Relaxed structures: P4/mbm V3B2(100) on R-3 La4Ti3O12(01-12)

3 cells of V3B2(100) on 1 of La4Ti3O12(01-12), with [010] along [2-1-10]; the film is strained by +2.9% and −2.6% in the plane and +0.1% along its normal. The learned potential PET-MAD placed the film on the substrate, for up to three pairs of terminations. DFT then relaxed up to 6 Å on each side of the interface, with the rest of the substrate held and the rest of the film rigid, and the same atoms of each slab alone.

The interface (24 B, 16 La, 48 O, 12 Ti and 36 V atoms), relaxed in r2SCAN+rVV10:
136
Lattice="5.5496 0 0 0 9.2656 0 0 0 43.2" pbc="T T F"
O 2.965 5.258 7.042
La 5.33 4.856 7.214
O 1.361 0.367 7.453
O 5.297 7.107 7.603
La 2.85 7.782 7.643
O 4.075 0.509 7.885
O 1.335 3.07 7.955
Ti 0.105 1.399 8.1
O 4.249 3.152 8.483
Ti 2.637 4.25 8.648
O 1.121 5.405 9.113
O 4.034 5.636 9.472
Ti 0.01 7.055 9.475
O 1.633 7.983 9.633
La 2.821 1.066 9.929
O 0.388 1.333 9.909
O 4.3 8.24 10.161
O 2.458 3.683 10.559
La 5.522 3.7 10.677
La 2.779 6.513 11.34
O 0.309 6.502 11.443
O 4.02 1.983 11.832
O 2.409 8.928 12.123
La 0 9.224 12.052
O 1.173 2.216 12.393
Ti 2.775 3.155 12.581
O 4.324 4.556 12.624
O 1.546 4.748 13.144
Ti 0 5.942 13.262
O 4.004 7.135 13.379
O 1.226 7.327 13.899
Ti 2.775 8.729 13.942
O 4.377 0.402 14.131
O 3.141 2.956 14.401
La 0 2.66 14.471
O 1.539 0.622 14.726
O 5.229 5.482 15.136
La 2.775 5.373 15.179
O 3.095 8.063 15.896
La 0 8.172 15.854
O 1.236 3.658 16.307
O 5.183 1.324 16.632
La 2.775 1.62 16.562
O 3.948 3.878 16.902
Ti 0 4.816 17.091
O 1.549 6.218 17.134
O 4.321 6.41 17.654
Ti 2.775 7.604 17.771
O 1.229 8.797 17.888
O 4.001 8.989 18.409
Ti 0 1.125 18.451
O 1.602 2.064 18.64
O 0.346 4.62 18.913
La 2.723 4.331 18.974
O 4.303 2.298 19.262
O 2.476 7.048 19.599
La 5.541 7.001 19.66
La 2.808 0.593 20.336
O 0.35 0.454 20.394
O 3.91 5.229 20.892
La 5.336 3.257 21.216
O 2.146 2.793 21.398
O 1.077 5.589 21.47
Ti 2.664 6.473 21.619
O 4.528 7.774 21.69
O 1.866 8.288 21.923
Ti 0.124 9.153 22.242
O 4.26 1.117 22.41
Ti 2.349 2.859 23.254
O 4.014 3.67 23.336
O 2.965 6.38 23.417
O 1.42 1.192 23.64
La 5.301 5.871 23.576
O 0.916 3.818 23.772
O 0.117 8.251 23.998
La 3.133 8.743 23.995
V 4.848 3.15 25.015
V 0.833 1.385 25.527
V 0.535 7.905 25.794
B 4.177 1.528 26.26
B 4.07 4.5 26.356
B 4.043 7.609 26.471
V 2.473 2.972 26.678
V 2.454 6.153 26.702
V 2.476 9.179 26.859
V 5.306 3.026 27.532
V 5.294 6.098 27.47
V 5.246 9.198 27.518
B 1.3 1.482 27.863
B 1.335 4.569 27.894
B 1.303 7.636 27.898
V 3.465 1.486 28.478
V 3.463 4.56 28.476
V 3.444 7.601 28.551
B 0.074 4.566 29.129
B 0.078 1.484 29.152
B 0.063 7.633 29.157
V 1.692 3.017 29.529
V 1.674 6.097 29.539
V 1.668 9.188 29.549
V 4.466 3.019 30.342
V 4.465 6.099 30.347
V 4.456 9.187 30.356
B 2.861 1.47 30.708
B 2.862 4.555 30.71
B 2.849 7.644 30.732
V 0.699 1.468 31.358
V 0.699 4.557 31.358
V 0.699 7.645 31.358
B 4.093 1.471 31.983
B 4.093 4.559 31.983
B 4.093 7.648 31.983
V 2.467 3.014 32.356
V 2.467 6.103 32.356
V 2.467 9.192 32.356
V 5.266 3.014 33.175
V 5.266 6.103 33.175
V 5.266 9.191 33.175
B 1.319 1.47 33.608
B 1.319 4.559 33.608
B 1.319 7.647 33.608
V 3.475 1.468 34.147
V 3.475 4.556 34.147
V 3.475 7.645 34.147
B 0.043 1.468 34.849
B 0.043 4.556 34.849
B 0.043 7.645 34.849
V 1.656 3.014 35.242
V 1.656 6.103 35.242
V 1.656 9.191 35.242
V 4.366 3.014 35.979
V 4.366 6.102 35.979
V 4.366 9.191 35.979
B 2.93 1.469 36.177
B 2.93 4.558 36.177
B 2.93 7.646 36.177

The strained slab of P4/mbm V3B2(100) alone (24 B and 36 V atoms), relaxed in r2SCAN+rVV10:
60
Lattice="5.5496 0 0 0 9.2656 0 0 0 24" pbc="T T F"
V 0.57 1.47 6.773
V 0.57 4.559 6.773
V 0.57 7.648 6.773
B 4.054 1.472 7.457
B 4.054 4.56 7.457
B 4.054 7.649 7.457
V 2.47 3.016 7.723
V 2.47 6.105 7.723
V 2.47 9.193 7.723
V 5.238 3.016 8.518
V 5.238 6.104 8.518
V 5.238 9.193 8.518
B 1.287 1.472 8.887
B 1.287 4.56 8.887
B 1.287 7.649 8.887
V 3.415 1.472 9.562
V 3.415 4.56 9.562
V 3.415 7.649 9.562
B 0.048 1.472 10.188
B 0.048 4.56 10.188
B 0.048 7.649 10.188
V 1.651 3.016 10.557
V 1.651 6.104 10.557
V 1.651 9.193 10.557
V 4.435 3.016 11.382
V 4.435 6.105 11.382
V 4.435 9.193 11.382
B 2.821 1.472 11.755
B 2.821 4.56 11.755
B 2.821 7.649 11.755
V 0.669 1.471 12.394
V 0.669 4.559 12.394
V 0.669 7.648 12.394
B 4.062 1.473 13.019
B 4.062 4.561 13.019
B 4.062 7.65 13.019
V 2.436 3.017 13.392
V 2.436 6.105 13.392
V 2.436 9.194 13.392
V 5.235 3.016 14.21
V 5.235 6.105 14.21
V 5.235 9.193 14.21
B 1.288 1.473 14.643
B 1.288 4.561 14.643
B 1.288 7.65 14.643
V 3.444 1.47 15.182
V 3.444 4.559 15.182
V 3.444 7.647 15.182
B 0.012 1.47 15.885
B 0.012 4.559 15.885
B 0.012 7.647 15.885
V 1.625 3.016 16.278
V 1.625 6.105 16.278
V 1.625 9.193 16.278
V 4.335 3.016 17.014
V 4.335 6.104 17.014
V 4.335 9.193 17.014
B 2.9 1.471 17.213
B 2.9 4.56 17.213
B 2.9 7.649 17.213

The interface (24 B, 16 La, 48 O, 12 Ti and 36 V atoms), relaxed in r2SCAN+rVV10:
136
Lattice="5.5496 0 0 0 9.2656 0 0 0 43.2" pbc="T T F"
O 2.965 5.258 7.092
La 5.33 4.856 7.264
O 1.361 0.367 7.503
O 5.297 7.107 7.653
La 2.85 7.782 7.693
O 4.075 0.509 7.935
O 1.335 3.07 8.005
Ti 0.105 1.399 8.15
O 4.249 3.152 8.533
Ti 2.637 4.25 8.698
O 1.121 5.405 9.163
O 4.034 5.636 9.522
Ti 0.01 7.055 9.525
O 1.633 7.983 9.684
La 2.821 1.066 9.98
O 0.388 1.333 9.959
O 4.3 8.24 10.211
O 2.458 3.683 10.609
La 5.522 3.7 10.727
La 2.779 6.513 11.39
O 0.309 6.502 11.493
O 4.02 1.983 11.882
La 0 9.224 12.102
O 2.409 8.928 12.173
O 1.173 2.216 12.443
Ti 2.775 3.155 12.632
O 4.324 4.556 12.674
O 1.546 4.748 13.195
Ti 0 5.942 13.312
O 4.004 7.135 13.429
O 1.226 7.327 13.95
Ti 2.775 8.729 13.992
O 4.377 0.402 14.181
La 0 2.66 14.521
O 3.141 2.956 14.451
O 1.539 0.622 14.776
La 2.775 5.373 15.229
O 5.229 5.482 15.187
O 3.095 8.063 15.947
La 0 8.172 15.904
O 1.236 3.658 16.357
La 2.775 1.62 16.612
O 5.183 1.324 16.682
O 3.948 3.878 16.952
Ti 0 4.816 17.141
O 1.549 6.218 17.184
O 4.321 6.41 17.704
Ti 2.775 7.604 17.821
O 1.229 8.797 17.939
Ti 0 1.125 18.502
O 4.001 8.989 18.459
O 1.602 2.064 18.69
O 0.358 4.602 18.942
La 2.774 4.353 18.985
O 4.279 2.294 19.242
O 2.471 7.034 19.619
La 5.538 7.019 19.734
La 2.826 0.552 20.448
O 0.287 0.63 20.588
O 3.98 5.24 20.863
La 0.004 3.179 21.058
O 1.148 5.445 21.402
O 2.328 2.78 21.523
Ti 2.704 6.433 21.577
O 4.403 7.783 21.696
O 1.716 8.165 21.89
Ti 0.16 9.209 22.463
O 3.969 0.998 22.721
O 4.435 3.582 23.127
Ti 2.936 2.599 23.264
La 5.275 5.794 23.343
O 2.941 6.221 23.381
O 1.189 1.119 23.533
O 0.14 8.014 24.006
La 2.97 8.509 24.053
O 1.871 3.412 24.701
V 0.742 1.623 25.665
V 0.826 4.56 25.936
V 0.525 7.806 25.875
B 4.791 6.128 26.25
B 4.692 0.135 26.285
B 4.836 3.112 26.275
V 2.634 3.061 26.58
V 2.578 6.26 26.662
V 2.529 0.09 26.763
B 0.418 0.088 27.422
B 0.463 6.193 27.448
B 0.499 3.094 27.469
V 4.364 1.599 27.799
V 4.36 4.65 27.782
V 4.321 7.758 27.784
V 1.601 1.561 28.605
V 1.606 4.66 28.596
V 1.575 7.764 28.597
B 3.184 3.12 28.944
B 3.17 6.205 28.946
B 3.182 0.034 28.973
V 5.345 0.04 29.621
V 5.353 3.126 29.625
V 5.342 6.202 29.613
B 1.952 0.032 30.24
B 1.963 3.121 30.229
B 1.954 6.207 30.227
V 3.57 1.577 30.606
V 3.57 4.663 30.599
V 3.564 7.752 30.597
V 0.79 1.575 31.454
V 0.79 4.664 31.454
V 0.79 7.752 31.454
B 4.734 0.032 31.823
B 4.734 3.12 31.823
B 4.734 6.209 31.823
V 2.575 0.03 32.431
V 2.575 3.119 32.431
V 2.575 6.207 32.431
B 0.415 0.032 33.113
B 0.415 3.121 33.113
B 0.415 6.209 33.113
V 4.372 1.576 33.456
V 4.372 4.664 33.456
V 4.372 7.753 33.456
V 1.585 1.577 34.264
V 1.585 4.665 34.264
V 1.585 7.754 34.264
B 3.258 0.032 34.615
B 3.258 3.12 34.615
B 3.258 6.209 34.615
V 5.382 0.027 35.419
V 5.382 3.115 35.419
V 5.382 6.204 35.419
B 2.02 0.031 35.801
B 2.02 3.119 35.801
B 2.02 6.208 35.801
V 3.433 1.574 36.147
V 3.433 4.662 36.147
V 3.433 7.751 36.147

The strained slab of P4/mbm V3B2(100) alone (24 B and 36 V atoms), relaxed in r2SCAN+rVV10:
60
Lattice="5.5496 0 0 0 9.2656 0 0 0 24" pbc="T T F"
V 0.678 1.572 6.878
V 0.678 4.66 6.878
V 0.678 7.749 6.878
B 4.818 0.028 7.219
B 4.818 3.116 7.219
B 4.818 6.205 7.219
V 2.601 0.028 7.612
V 2.601 3.116 7.612
V 2.601 6.205 7.612
B 0.491 0.028 8.426
B 0.491 3.116 8.426
B 0.491 6.205 8.426
V 4.341 1.572 8.752
V 4.341 4.66 8.752
V 4.341 7.749 8.752
V 1.598 1.572 9.572
V 1.598 4.66 9.572
V 1.598 7.749 9.572
B 3.177 0.028 9.917
B 3.177 3.116 9.917
B 3.177 6.205 9.917
V 5.346 0.028 10.581
V 5.346 3.116 10.581
V 5.346 6.205 10.581
B 1.956 0.028 11.198
B 1.956 3.116 11.198
B 1.956 6.205 11.198
V 3.571 1.572 11.569
V 3.571 4.66 11.569
V 3.571 7.749 11.569
V 0.791 1.572 12.421
V 0.791 4.66 12.421
V 0.791 7.749 12.421
B 4.735 0.028 12.79
B 4.735 3.117 12.79
B 4.735 6.205 12.79
V 2.576 0.027 13.398
V 2.576 3.115 13.398
V 2.576 6.204 13.398
B 0.416 0.029 14.08
B 0.416 3.117 14.08
B 0.416 6.206 14.08
V 4.372 1.572 14.423
V 4.372 4.661 14.423
V 4.372 7.749 14.423
V 1.586 1.573 15.231
V 1.586 4.662 15.231
V 1.586 7.75 15.231
B 3.259 0.028 15.582
B 3.259 3.117 15.582
B 3.259 6.205 15.582
V 5.383 0.023 16.386
V 5.383 3.112 16.386
V 5.383 6.2 16.386
B 2.021 0.027 16.769
B 2.021 3.116 16.769
B 2.021 6.204 16.769
V 3.433 1.57 17.114
V 3.433 4.659 17.114
V 3.433 7.747 17.114

The interface (24 B, 16 La, 48 O, 12 Ti and 36 V atoms), relaxed in r2SCAN+rVV10:
136
Lattice="5.5496 0 0 0 9.2656 0 0 0 43.2" pbc="T T F"
O 2.965 5.258 7.013
La 5.33 4.856 7.185
O 1.361 0.367 7.424
O 5.297 7.107 7.574
La 2.85 7.782 7.614
O 4.075 0.509 7.856
O 1.335 3.07 7.926
Ti 0.105 1.399 8.071
O 4.249 3.152 8.454
Ti 2.637 4.25 8.619
O 1.121 5.405 9.084
O 4.034 5.636 9.443
Ti 0.01 7.055 9.446
O 1.633 7.983 9.604
La 2.821 1.066 9.9
O 0.388 1.333 9.88
O 4.3 8.24 10.132
O 2.458 3.683 10.53
La 5.522 3.7 10.648
La 2.779 6.513 11.311
O 0.309 6.502 11.414
O 4.02 1.983 11.803
La 0 9.224 12.023
O 2.409 8.928 12.094
O 1.173 2.216 12.364
Ti 2.775 3.155 12.553
O 4.324 4.556 12.595
O 1.546 4.748 13.115
Ti 0 5.942 13.233
O 4.004 7.135 13.35
O 1.226 7.327 13.87
Ti 2.775 8.729 13.913
O 4.377 0.402 14.102
La 0 2.66 14.442
O 3.141 2.956 14.372
O 1.539 0.622 14.697
La 2.775 5.373 15.15
O 5.229 5.482 15.107
La 0 8.172 15.825
O 3.095 8.063 15.867
O 1.236 3.658 16.278
La 2.775 1.62 16.533
O 5.183 1.324 16.603
O 3.948 3.878 16.873
Ti 0 4.816 17.062
O 1.549 6.218 17.105
O 4.321 6.41 17.625
Ti 2.775 7.604 17.742
O 1.229 8.797 17.86
Ti 0 1.125 18.422
O 4.001 8.989 18.38
O 1.602 2.064 18.611
La 2.767 4.335 18.938
O 0.353 4.596 18.86
O 4.285 2.272 19.172
O 2.477 7.103 19.567
La 5.544 7.01 19.672
La 2.815 0.527 20.366
O 0.309 0.631 20.526
O 4.016 5.294 20.763
La 5.544 3.195 20.996
O 2.351 2.78 21.29
O 1.211 5.402 21.268
Ti 2.719 6.437 21.524
O 4.388 7.83 21.673
O 1.574 8.067 21.874
Ti 0.116 0.016 22.336
O 4.015 1.041 22.573
O 4.326 3.684 22.959
Ti 2.832 2.714 23.078
La 5.376 5.787 23.25
O 1.33 1.075 23.346
O 2.929 6.315 23.326
La 2.907 8.582 23.942
O 1.609 3.81 23.983
O 0.058 8.129 24.28
B 5.098 8.493 25.604
B 5.048 2.397 25.701
V 1.081 3.885 25.761
B 5.113 5.384 25.801
V 1.019 0.97 25.924
V 1.024 6.91 26.04
V 3.863 0.855 26.712
V 3.851 3.895 26.714
V 3.833 6.911 26.773
B 2.247 8.553 26.992
B 2.205 2.371 27.095
B 2.213 5.406 27.108
V 0.111 8.531 27.701
V 0.09 2.341 27.775
V 0.103 5.435 27.819
B 3.468 2.363 28.334
B 3.494 8.533 28.287
B 3.47 5.412 28.357
V 1.874 0.809 28.73
V 1.862 3.887 28.752
V 1.874 6.984 28.755
V 4.624 0.808 29.564
V 4.629 3.887 29.573
V 4.62 6.984 29.579
B 0.693 8.53 29.936
B 0.698 2.345 29.956
B 0.701 5.438 29.97
V 2.86 2.344 30.573
V 2.861 5.439 30.578
V 2.862 8.53 30.56
B 5.009 2.349 31.213
B 5.009 5.437 31.213
B 5.009 8.526 31.213
V 1.076 0.804 31.579
V 1.076 3.892 31.579
V 1.076 6.981 31.579
V 3.85 0.804 32.407
V 3.85 3.892 32.407
V 3.85 6.981 32.407
B 2.247 2.348 32.789
B 2.247 5.437 32.789
B 2.247 8.525 32.789
V 0.076 2.345 33.405
V 0.076 5.434 33.405
V 0.076 8.523 33.405
B 3.504 2.347 34.088
B 3.504 5.436 34.088
B 3.504 8.524 34.088
V 1.912 0.802 34.455
V 1.912 3.891 34.455
V 1.912 6.979 34.455
V 4.678 0.801 35.212
V 4.678 3.89 35.212
V 4.678 6.979 35.212
B 0.695 2.346 35.503
B 0.695 5.435 35.503
B 0.695 8.524 35.503
V 2.706 2.342 36.183
V 2.706 5.431 36.183
V 2.706 8.519 36.183

The strained slab of P4/mbm V3B2(100) alone (24 B and 36 V atoms), relaxed in r2SCAN+rVV10:
60
Lattice="5.5496 0 0 0 9.2656 0 0 0 24" pbc="T T F"
B 5.038 2.183 6.763
B 5.038 5.271 6.763
B 5.038 8.36 6.763
V 0.941 0.639 7.005
V 0.941 3.727 7.005
V 0.941 6.816 7.005
V 3.791 0.639 7.721
V 3.791 3.727 7.721
V 3.791 6.816 7.721
B 2.17 2.183 8.11
B 2.17 5.271 8.11
B 2.17 8.36 8.11
V 0.051 2.183 8.809
V 0.051 5.271 8.809
V 0.051 8.36 8.809
B 3.435 2.183 9.348
B 3.435 5.271 9.348
B 3.435 8.36 9.348
V 1.839 0.639 9.779
V 1.839 3.727 9.779
V 1.839 6.816 9.779
V 4.582 0.639 10.594
V 4.582 3.727 10.594
V 4.582 6.816 10.594
B 0.661 2.183 10.986
B 0.661 5.271 10.986
B 0.661 8.36 10.986
V 2.825 2.183 11.605
V 2.825 5.271 11.605
V 2.825 8.36 11.605
B 4.97 2.183 12.244
B 4.97 5.272 12.244
B 4.97 8.361 12.244
V 1.037 0.638 12.61
V 1.037 3.727 12.61
V 1.037 6.816 12.61
V 3.81 0.638 13.437
V 3.81 3.727 13.437
V 3.81 6.815 13.437
B 2.207 2.183 13.819
B 2.207 5.272 13.819
B 2.207 8.36 13.819
V 0.036 2.18 14.435
V 0.036 5.269 14.435
V 0.036 8.357 14.435
B 3.464 2.182 15.119
B 3.464 5.271 15.119
B 3.464 8.359 15.119
V 1.873 0.637 15.486
V 1.873 3.725 15.486
V 1.873 6.814 15.486
V 4.638 0.636 16.243
V 4.638 3.725 16.243
V 4.638 6.813 16.243
B 0.655 2.181 16.533
B 0.655 5.27 16.533
B 0.655 8.358 16.533
V 2.666 2.177 17.213
V 2.666 5.265 17.213
V 2.666 8.354 17.213
